Relaxed structures: CsMgAgSe2

In CsMgAgSe2, a fraction x of the Mg atoms was replaced by Zn. Every composition used one cell of 10 atoms with 2 of these sites, and the atoms and the lattice relaxed.

CsMgAgSe2 (Cmme), relaxed in vdW-DF-cx (VASP):
{"group": "Cmme", "cell": {"a": 6.363, "b": 14.526, "c": 6.32}, "sites": [["Ag", "4c", 0, 0, 0], ["Cs", "4g", 0, 0.25, 0.7777], ["Mg", "4b", 0.25, 0, 0.5], ["Se", "8m", 0, 0.1115, 0.2962]]}

CsMgAgSe2 (Cmme), relaxed in N12 (VASP):
{"group": "Cmme", "cell": {"a": 6.396, "b": 14.732, "c": 6.39}, "sites": [["Ag", "4c", 0, 0, 0], ["Cs", "4g", 0, 0.25, 0.7691], ["Mg", "4b", 0.25, 0, 0.5], ["Se", "8m", 0, 0.1062, 0.298]]}

CsMgAgSe2 (Cmme), relaxed in LDA (CP2K):
{"group": "Cmme", "cell": {"a": 6.316, "b": 14.212, "c": 6.25}, "sites": [["Ag", "4c", 0, 0, 0], ["Cs", "4g", 0, 0.25, 0.7778], ["Mg", "4b", 0.25, 0, 0.5], ["Se", "8m", 0, 0.1134, 0.2955]]}

Cs2MgZnAg2Se4 (C222), relaxed in PBEsol (our DFT code):
{"group": "C222", "cell": {"a": 6.193, "b": 14.245, "c": 6.459}, "sites": [["Ag", "4e", 0.2439, 0.5, 0], ["Cs", "4k", 0.25, 0.25, 0.7673], ["Mg", "2c", 0, 0.5, 0.5], ["Se", "8l", 0.2382, 0.1076, 0.2974], ["Zn", "2d", 0, 0, 0.5]]}

Cs2MgZnAg2Se4 (C222), relaxed in vdW-DF-cx (VASP):
{"group": "C222", "cell": {"a": 6.203, "b": 14.257, "c": 6.454}, "sites": [["Ag", "4e", 0.2453, 0.5, 0], ["Cs", "4k", 0.25, 0.25, 0.7732], ["Mg", "2c", 0, 0.5, 0.5], ["Se", "8l", 0.2395, 0.1093, 0.298], ["Zn", "2d", 0, 0, 0.5]]}

Cs2MgZnAg2Se4 (C222), relaxed in N12 (VASP):
{"group": "C222", "cell": {"a": 6.242, "b": 14.482, "c": 6.557}, "sites": [["Ag", "4e", 0.2457, 0.5, 0], ["Cs", "4k", 0.25, 0.25, 0.7613], ["Mg", "2c", 0, 0.5, 0.5], ["Se", "8l", 0.2404, 0.1034, 0.2991], ["Zn", "2d", 0, 0, 0.5]]}

Cs2MgZnAg2Se4 (C222), relaxed in LDA (CP2K):
{"group": "C222", "cell": {"a": 6.135, "b": 13.923, "c": 6.427}, "sites": [["Ag", "4e", 0.2438, 0.5, 0], ["Cs", "4k", 0.25, 0.25, 0.7722], ["Mg", "2c", 0, 0.5, 0.5], ["Se", "8l", 0.2372, 0.11, 0.2977], ["Zn", "2d", 0, 0, 0.5]]}

CsZnAgSe2 (Cmme), relaxed in N12 (VASP):
{"group": "Cmme", "cell": {"a": 6.168, "b": 14.204, "c": 6.697}, "sites": [["Ag", "4c", 0, 0, 0], ["Cs", "4g", 0, 0.25, 0.2471], ["Se", "8m", 0, 0.1002, 0.6986], ["Zn", "4b", 0.25, 0, 0.5]]}

CsZnAgSe2 (Cmme), relaxed in LDA (CP2K):
{"group": "Cmme", "cell": {"a": 6.03, "b": 13.579, "c": 6.597}, "sites": [["Ag", "4c", 0, 0, 0], ["Cs", "4g", 0, 0.25, 0.2356], ["Se", "8m", 0, 0.1062, 0.6991], ["Zn", "4b", 0.25, 0, 0.5]]}
